Relaxed structures: Cmcm ZrSi2(001) on C2/m Gd3BiO3(20-1)

3 cells of ZrSi2(001) on 2 of Gd3BiO3(20-1), with [110] along [010]; the film is strained by +4.9% and −4.6% in the plane and +0.5% along its normal. The learned potential PET-MAD placed the film on the substrate, for up to three pairs of terminations. DFT then relaxed up to 6 Å on each side of the interface, with the rest of the substrate held and the rest of the film rigid, and the same atoms of each slab alone.

The interface (16 Bi, 48 Gd, 48 O, 42 Si and 21 Zr atoms), relaxed in r2SCAN+rVV10:
175
Lattice="-7.8693 0 0 -1.9673 -10.3994 0 0 0 51.84" pbc="T T F"
Bi -5.909 -4.817 6.636
Bi -1.974 -4.817 6.636
Gd -5.902 -1.46 7.714
Gd -1.967 -1.46 7.714
Gd -7.869 -7.624 8.48
Gd -3.935 -7.624 8.48
O -7.869 -1.696 8.659
O -3.935 -1.696 8.659
O -7.869 -10.027 8.93
O -3.934 -10.027 8.93
Gd -7.871 -4.03 9.177
Gd -3.937 -4.03 9.177
O -5.901 -7.988 9.405
O -1.966 -7.988 9.405
O -7.869 -6.078 9.974
O -3.935 -6.078 9.974
Gd -5.901 -10.154 10.114
Gd -1.966 -10.154 10.114
O -5.901 -3.936 10.312
O -1.966 -3.936 10.312
Gd -5.902 -6.286 11.044
Gd -1.967 -6.286 11.044
O -7.869 -1.459 11.74
O -3.934 -1.459 11.74
Gd -5.902 -2.61 12.021
Gd -1.967 -2.61 12.021
Bi -7.869 -8.622 12.58
Bi -3.935 -8.622 12.58
Bi -7.869 -4.8 13.36
Bi -3.935 -4.8 13.36
Gd -7.869 -0.413 13.92
Gd -3.935 -0.413 13.92
O -5.902 -1.522 14.226
O -1.967 -1.522 14.226
Gd -5.902 -7.152 14.957
Gd -1.967 -7.152 14.957
Gd -5.902 -3.397 15.591
Gd -1.967 -3.397 15.591
O -5.902 -9.622 15.801
O -1.967 -9.622 15.801
O -7.869 -7.375 16.057
O -3.935 -7.375 16.057
O -5.902 -5.443 16.453
O -1.967 -5.443 16.453
O -7.869 -3.196 16.709
O -3.935 -3.196 16.709
Gd -7.869 -9.421 16.92
Gd -3.935 -9.421 16.92
Gd -7.869 -5.666 17.553
Gd -3.935 -5.666 17.553
O -5.902 -0.896 18.284
O -1.967 -0.896 18.284
Gd -7.869 -2.006 18.591
Gd -3.935 -2.006 18.591
Bi -5.902 -8.018 19.151
Bi -1.967 -8.018 19.151
Bi -5.902 -4.196 19.93
Bi -1.967 -4.196 19.93
Gd -7.869 -10.208 20.49
Gd -3.935 -10.208 20.49
O -7.869 -0.918 20.796
O -3.935 -0.918 20.796
Gd -7.869 -6.547 21.527
Gd -3.935 -6.547 21.527
Gd -7.869 -2.792 22.161
Gd -3.935 -2.792 22.161
O -7.869 -9.017 22.371
O -3.935 -9.017 22.371
O -5.902 -6.77 22.627
O -1.967 -6.77 22.627
O -7.869 -4.839 23.023
O -3.935 -4.839 23.023
O -5.902 -2.591 23.279
O -1.967 -2.591 23.279
Gd -5.902 -8.816 23.49
Gd -1.967 -8.816 23.49
Gd -5.902 -5.062 24.123
Gd -1.967 -5.062 24.123
O -7.869 -0.292 24.854
O -3.935 -0.292 24.854
Gd -5.902 -1.401 25.161
Gd -1.967 -1.401 25.161
Bi -7.869 -7.413 25.721
Bi -3.935 -7.413 25.721
Bi -7.869 -3.591 26.5
Bi -3.935 -3.591 26.5
Gd -5.901 -9.618 26.969
Gd -1.979 -9.615 26.98
O -5.903 -0.302 27.331
O -1.973 -0.319 27.324
Gd -5.912 -5.906 28.058
Gd -1.97 -5.907 28.123
O -5.905 -8.318 28.791
O -1.996 -8.409 28.857
Gd -5.926 -2.076 28.854
Gd -1.996 -2.084 28.877
O -7.844 -6.192 29.235
O -3.965 -6.2 29.248
O -5.928 -4.245 29.612
O -1.956 -4.244 29.673
Gd -7.851 -8.352 29.84
Gd -3.992 -8.352 29.876
O -3.968 -2.261 29.98
O -7.884 -2.247 30.023
O -2.058 -0.2 30.439
O -5.922 -0.197 30.456
Gd -7.845 -4.456 30.721
Gd -3.974 -4.436 30.665
Gd -7.939 -0.563 31.407
Gd -4.033 -0.738 31.59
Bi -1.922 -7.029 31.953
Bi -5.9 -7.608 32.64
Si -5.687 -4.566 33.137
Si -4.145 -2.905 33.806
Si -5.375 -9.907 34.081
Si -7.754 -3.869 34.095
Zr -2.96 -8.656 34.228
Zr -2.276 -5.154 34.205
Zr -1.657 -1.711 34.244
Si -7.059 -0.442 34.185
Si -8.385 -7.362 34.314
Si -3.676 -6.646 35.821
Si -8.663 -9.161 35.911
Zr -6.149 -7.892 35.913
Si -7.995 -5.6 35.902
Zr -5.53 -4.366 35.903
Si -2.946 -3.229 35.901
Si -7.352 -2.189 35.892
Zr -4.855 -0.953 35.864
Si -4.132 -10.181 36.002
Zr -2.289 -5.165 37.742
Si -5.618 -9.819 37.773
Zr -2.934 -8.605 37.772
Si -8.302 -7.373 37.757
Si -4.928 -6.34 37.755
Si -7.658 -3.898 37.783
Si -4.298 -2.868 37.771
Zr -1.622 -1.717 37.773
Si -6.996 -0.449 37.792
Si -4.14 -10.178 39.612
Si -8.672 -9.12 39.612
Zr -6.181 -7.872 39.612
Si -3.484 -6.712 39.612
Si -8.017 -5.653 39.612
Zr -5.526 -4.406 39.612
Si -2.828 -3.245 39.612
Si -7.361 -2.187 39.612
Zr -4.87 -0.939 39.612
Zr -2.921 -8.634 41.433
Si -8.294 -7.381 41.414
Zr -2.265 -5.167 41.433
Si -7.638 -3.914 41.414
Zr -1.609 -1.701 41.433
Si -6.982 -0.448 41.414
Si -5.67 -9.787 41.452
Si -5.015 -6.321 41.452
Si -4.359 -2.854 41.452
Si -4.213 -10.164 43.264
Si -8.664 -9.117 43.306
Si -3.558 -6.698 43.264
Si -8.008 -5.65 43.306
Si -2.902 -3.232 43.264
Si -7.352 -2.184 43.306
Zr -6.159 -7.881 43.373
Zr -5.503 -4.415 43.373
Zr -4.847 -0.948 43.373
Zr -2.927 -8.643 44.999
Si -8.379 -7.356 44.995
Zr -2.271 -5.177 44.999
Si -7.723 -3.889 44.995
Zr -1.616 -1.71 44.999
Si -7.067 -0.423 44.995
Si -5.362 -9.915 45.303
Si -4.706 -6.449 45.303
Si -4.05 -2.982 45.303

The strained slab of Cmcm ZrSi2(001) alone (42 Si and 21 Zr atoms), relaxed in r2SCAN+rVV10:
63
Lattice="-7.8693 0 0 -1.9673 -10.3994 0 0 0 25.6" pbc="T T F"
Si -5.405 -9.929 7.113
Si -4.75 -6.463 7.113
Si -4.094 -2.996 7.113
Zr -2.989 -8.648 7.364
Si -8.423 -7.375 7.378
Zr -2.333 -5.182 7.364
Si -7.768 -3.909 7.378
Zr -1.678 -1.715 7.364
Si -7.112 -0.442 7.378
Zr -6.196 -7.918 9.033
Zr -5.54 -4.451 9.033
Zr -4.884 -0.985 9.033
Si -4.213 -10.189 9.121
Si -8.711 -9.137 9.077
Si -3.557 -6.723 9.121
Si -8.055 -5.671 9.077
Si -2.901 -3.256 9.121
Si -7.399 -2.204 9.077
Si -5.656 -9.84 10.944
Si -5.001 -6.373 10.944
Si -4.345 -2.907 10.944
Zr -2.973 -8.659 10.964
Si -8.358 -7.402 10.953
Zr -2.317 -5.192 10.964
Si -7.702 -3.936 10.953
Zr -1.662 -1.726 10.964
Si -7.046 -0.469 10.953
Si -4.191 -10.208 12.8
Si -8.724 -9.149 12.8
Zr -6.233 -7.902 12.8
Si -3.535 -6.741 12.8
Si -8.068 -5.683 12.8
Zr -5.577 -4.435 12.8
Si -2.88 -3.275 12.8
Si -7.412 -2.216 12.8
Zr -4.921 -0.969 12.8
Si -5.722 -9.816 14.64
Zr -2.972 -8.663 14.621
Si -8.345 -7.41 14.602
Si -5.066 -6.35 14.64
Zr -2.316 -5.197 14.621
Si -7.689 -3.944 14.602
Si -4.41 -2.883 14.64
Zr -1.66 -1.73 14.621
Si -7.033 -0.478 14.602
Si -4.264 -10.194 16.452
Si -8.715 -9.146 16.494
Si -3.609 -6.727 16.452
Si -8.059 -5.679 16.494
Si -2.953 -3.261 16.452
Si -7.403 -2.213 16.494
Zr -6.21 -7.911 16.561
Zr -5.554 -4.444 16.561
Zr -4.898 -0.978 16.561
Zr -2.978 -8.673 18.186
Si -8.43 -7.385 18.183
Zr -2.322 -5.206 18.186
Si -7.774 -3.919 18.183
Zr -1.667 -1.74 18.186
Si -7.118 -0.452 18.183
Si -5.413 -9.944 18.491
Si -4.757 -6.478 18.491
Si -4.101 -3.011 18.491
